Relaxed structures: HfAgGe2

Films of HfAgGe2 with (101) faces were cut to different thicknesses. Each has the bulk's composition, and bare surfaces. Indices refer to the conventional cell of the ordered crystal (P4/nmm). The in-plane lattice was held at the bulk's, and all atoms relaxed.

HfAgGe2 (P4/nmm), relaxed in r2SCAN+rVV10:
{"group": "P4/nmm", "origin": 2, "cell": {"a": 3.83, "c": 9.553}, "sites": [["Ag", "2a", 0.25, 0.75, 0], ["Ge", "2b", 0.25, 0.75, 0.5], ["Ge", "2c", 0.25, 0.25, 0.2054], ["Hf", "2c", 0.25, 0.25, 0.7237]]}

The (101) surface of HfAgGe2 (P4/nmm), 3.6 Å film, relaxed in r2SCAN:
8
Lattice="10.3539 0 0 0 3.8418 0 0 0 16.2473" pbc="T T F"
Ge 8.317 0 6.778
Ag 10.066 1.921 6.806
Ge 4.661 0 7.625
Hf 6.726 1.921 7.904
Hf 1.407 0 8.343
Ge 3.472 1.921 8.623
Ag 8.421 0 9.442
Ge 10.169 1.921 9.47

The (101) surface of HfAgGe2 (P4/nmm), 3.6 Å film, relaxed in PBEsol:
8
Lattice="10.1497 0 0 0 3.8372 0 0 0 16.2473" pbc="T T F"
Ge 8.223 0 6.811
Ag 9.907 1.919 6.779
Ge 4.583 0 7.618
Hf 6.601 1.919 7.931
Hf 1.371 0 8.317
Ge 3.389 1.919 8.629
Ge 9.899 1.919 9.436
Ag 8.214 0 9.468

The (101) surface of HfAgGe2 (P4/nmm), 3.6 Å film, relaxed in r2SCAN+rVV10:
8
Lattice="10.2926 0 0 0 3.8305 0 0 0 16.2473" pbc="T T F"
Ge 8.288 0 6.778
Ag 10.023 1.915 6.808
Ge 4.628 0 7.615
Hf 6.683 1.915 7.898
Hf 1.402 0 8.35
Ge 3.456 1.915 8.632
Ag 8.354 0 9.44
Ge 10.089 1.915 9.469

The (101) surface of HfAgGe2 (P4/nmm), 7.1 Å film, relaxed in r2SCAN:
16
Lattice="10.3539 0 0 0 3.8418 0 0 0 19.7998" pbc="T T F"
Ge 7.816 0 6.681
Ge 3.954 0 7.104
Ag 9.576 1.921 7.08
Hf 6.167 1.921 7.927
Hf 1.57 0 8.481
Ge 3.607 1.921 8.853
Ag 8.974 0 9.016
Ge 6.272 0 9.84
Ge 0.379 1.921 9.96
Ag 8.031 1.921 10.784
Ge 3.045 0 10.947
Hf 5.082 1.921 11.318
Hf 0.485 0 11.873
Ag 7.43 0 12.72
Ge 2.697 1.921 12.695
Ge 9.19 1.921 13.119

The (101) surface of HfAgGe2 (P4/nmm), 7.1 Å film, relaxed in PBEsol:
16
Lattice="10.1497 0 0 0 3.8372 0 0 0 19.7998" pbc="T T F"
Ge 7.75 0 6.612
Ag 9.488 1.919 7.077
Ge 4.103 0 7.177
Hf 6.248 1.919 8.058
Hf 1.595 0 8.333
Ge 3.615 1.919 8.902
Ag 8.764 0 9.009
Ge 0.406 1.919 9.821
Ge 6.114 0 9.978
Ag 7.906 1.919 10.791
Ge 2.906 0 10.898
Hf 4.925 1.919 11.467
Hf 0.273 0 11.742
Ge 2.417 1.919 12.623
Ag 7.182 0 12.723
Ge 8.92 1.919 13.188

The (101) surface of HfAgGe2 (P4/nmm), 7.1 Å film, relaxed in r2SCAN+rVV10:
16
Lattice="10.2926 0 0 0 3.8305 0 0 0 19.7998" pbc="T T F"
Ge 7.813 0 6.645
Ge 4.017 0 7.126
Ag 9.57 1.915 7.078
Hf 6.214 1.915 7.985
Hf 1.589 0 8.423
Ge 3.622 1.915 8.867
Ag 8.9 0 9.01
Ge 6.225 0 9.905
Ge 0.388 1.915 9.895
Ag 8.004 1.915 10.79
Ge 2.99 0 10.933
Hf 5.023 1.915 11.377
Hf 0.398 0 11.815
Ag 7.335 0 12.722
Ge 2.595 1.915 12.674
Ge 9.092 1.915 13.155

The (101) surface of HfAgGe2 (P4/nmm), 10.7 Å film, relaxed in r2SCAN:
24
Lattice="10.3539 0 0 0 3.8418 0 0 0 23.3522" pbc="T T F"
Ge 7.815 0 6.471
Ag 9.572 1.921 6.971
Ge 4.205 0 7.194
Hf 6.356 1.921 8.135
Hf 1.671 0 8.388
Ag 8.862 0 8.906
Ge 3.693 1.921 8.868
Ge 0.302 1.921 9.669
Ge 6.262 0 10.067
Ag 8.153 1.921 10.777
Ge 2.955 0 10.851
Hf 0.232 0 11.702
Hf 4.938 1.921 11.65
Ge 2.215 1.921 12.501
Ag 7.372 0 12.575
Ge 9.262 1.921 13.285
Ge 4.869 0 13.683
Ag 6.663 1.921 14.446
Ge 1.477 0 14.484
Hf 3.499 1.921 14.964
Hf 9.168 0 15.217
Ge 0.966 1.921 16.159
Ag 5.953 0 16.382
Ge 7.71 1.921 16.881

The (101) surface of HfAgGe2 (P4/nmm), 10.7 Å film, relaxed in PBEsol:
24
Lattice="10.1497 0 0 0 3.8372 0 0 0 23.3522" pbc="T T F"
Ge 7.661 0 6.439
Ag 9.441 1.919 7.023
Ge 4.289 0 7.233
Hf 6.372 1.919 8.21
Hf 1.682 0 8.324
Ag 8.718 0 8.919
Ge 3.678 1.919 8.903
Ge 0.356 1.919 9.655
Ge 6.136 0 10.101
Ge 2.915 0 10.836
Ag 8.016 1.919 10.781
Hf 0.21 0 11.671
Hf 4.859 1.919 11.681
Ge 2.154 1.919 12.516
Ag 7.203 0 12.572
Ge 9.083 1.919 13.252
Ge 4.713 0 13.697
Ge 1.391 0 14.45
Ag 6.5 1.919 14.434
Hf 3.387 1.919 15.028
Hf 8.846 0 15.143
Ge 0.779 1.919 16.119
Ag 5.777 0 16.33
Ge 7.558 1.919 16.914

The (101) surface of HfAgGe2 (P4/nmm), 10.7 Å film, relaxed in r2SCAN+rVV10:
24
Lattice="10.2926 0 0 0 3.8305 0 0 0 23.3522" pbc="T T F"
Ge 7.795 0 6.466
Ag 9.555 1.915 7
Ge 4.216 0 7.205
Hf 6.355 1.915 8.152
Hf 1.67 0 8.375
Ag 8.809 0 8.92
Ge 3.686 1.915 8.879
Ge 0.311 1.915 9.67
Ge 6.226 0 10.076
Ge 2.941 0 10.849
Ag 8.109 1.915 10.782
Hf 0.227 0 11.698
Hf 4.914 1.915 11.655
Ge 2.2 1.915 12.504
Ag 7.324 0 12.57
Ge 9.207 1.915 13.276
Ge 4.829 0 13.682
Ag 6.624 1.915 14.432
Ge 1.454 0 14.474
Hf 3.471 1.915 14.977
Hf 9.077 0 15.2
Ge 0.924 1.915 16.147
Ag 5.878 0 16.352
Ge 7.638 1.915 16.886
